Relaxed crystal structures

Gd3Si2O8Br (Ima2), relaxed in r2SCAN:
{"group": "Ima2", "cell": {"a": 18.159, "b": 6.268, "c": 6.973}, "sites": [["Gd", "4b", 0.25, 0.1299, 0], ["Gd", "8c", 0.0889, 0.6285, 0.2218], ["Si", "8c", 0.0994, 0.1217, 0.2317], ["O", "8c", 0.0318, 0.2107, 0.7204], ["O", "8c", 0.0949, 0.5493, 0.9045], ["O", "8c", 0.1146, 0.5279, 0.5422], ["O", "8c", 0.1747, 0.2273, 0.7419], ["Br", "4b", 0.25, 0.7516, 0.2626]]}

NaGdCoWO6 (P21), relaxed in r2SCAN:
{"group": "P2_1", "cell": {"a": 5.373, "b": 5.526, "c": 7.787, "beta": 90.31}, "sites": [["Na", "2a", 0.2453, 0, 0.001], ["Gd", "2a", 0.2637, 0.0966, 0.5004], ["Co", "2a", 0.25, 0.5415, 0.7513], ["W", "2a", 0.2409, 0.5376, 0.2324], ["O", "2a", 0.0472, 0.223, 0.7805], ["O", "2a", 0.0703, 0.2432, 0.214], ["O", "2a", 0.1519, 0.5078, 0.4945], ["O", "2a", 0.3294, 0.5666, 0.0088], ["O", "2a", 0.4427, 0.8133, 0.3102], ["O", "2a", 0.4691, 0.8388, 0.6917]]}

Gd2Zr2O7 (Fd-3m), relaxed in r2SCAN:
{"group": "Fd-3m", "origin": 2, "cell": {"a": 10.572}, "sites": [["Gd", "16c", 0, 0, 0], ["Zr", "16d", 0.5, 0.5, 0.5], ["O", "8a", 0.125, 0.125, 0.125], ["O", "48f", 0.4122, 0.125, 0.125]]}

GdB2O4(OH) (P21), relaxed in r2SCAN:
{"group": "P2_1", "cell": {"a": 5.588, "b": 11.765, "c": 5.59, "beta": 102.12}, "sites": [["Gd", "2a", 0.0486, 0, 0.4447], ["Gd", "2a", 0.3988, 0.1251, 0.0112], ["H", "2a", 0.1305, 0.5517, 0.0736], ["H", "2a", 0.1878, 0.6841, 0.7195], ["B", "2a", 0.1438, 0.2861, 0.3921], ["B", "2a", 0.1483, 0.7066, 0.3624], ["B", "2a", 0.3887, 0.4274, 0.1672], ["B", "2a", 0.3855, 0.8477, 0.1333], ["O", "2a", 0.0082, 0.8023, 0.4384], ["O", "2a", 0.0157, 0.1233, 0.7646], ["O", "2a", 0.1684, 0.1833, 0.2957], ["O", "2a", 0.2315, 0.5061, 0.9788], ["O", "2a", 0.2346, 0.3893, 0.3381], ["O", "2a", 0.2821, 0.6533, 0.607], ["O", "2a", 0.3044, 0.9502, 0.1839], ["O", "2a", 0.3284, 0.7429, 0.2231], ["O", "2a", 0.4031, 0.99, 0.7151], ["O", "2a", 0.4548, 0.3303, 0.0248]]}

Gd3Si2O8Br (Pnma), relaxed in r2SCAN:
{"group": "Pnma", "cell": {"a": 6.973, "b": 18.131, "c": 6.27}, "sites": [["Gd", "4c", 0.7936, 0.25, 0.1292], ["Gd", "8d", 1.016, 0.0886, 0.6281], ["Si", "8d", 0.0239, 0.0992, 0.1212], ["O", "8d", 0.5125, 0.0315, 0.2112], ["O", "8d", 0.6968, 0.0933, 0.5494], ["O", "8d", 0.3353, 0.1156, 0.5285], ["O", "8d", 0.5356, 0.1746, 0.2277], ["Br", "4c", 0.0581, 0.25, 0.7525]]}

GdB2O4(OH) (P21/c), relaxed in r2SCAN:
{"group": "P2_1/c", "cell": {"a": 6.202, "b": 9.765, "c": 7.169, "beta": 93.7}, "sites": [["Gd", "4e", 0.0528, 0.1868, -0.0558], ["B", "4e", 0.3632, 0.3732, 0.802], ["B", "4e", 0.7286, 0.3831, 0.6807], ["O", "4e", 0.2196, 0.4302, 0.922], ["O", "4e", 0.2835, 0.267, 0.7002], ["O", "4e", 0.5694, 0.4234, 0.8003], ["O", "4e", 0.8002, 0.4755, 0.5571], ["O", "4e", 0.8276, 0.2591, 0.6961], ["H", "4e", 0.2933, 0.4865, 0.0197]]}
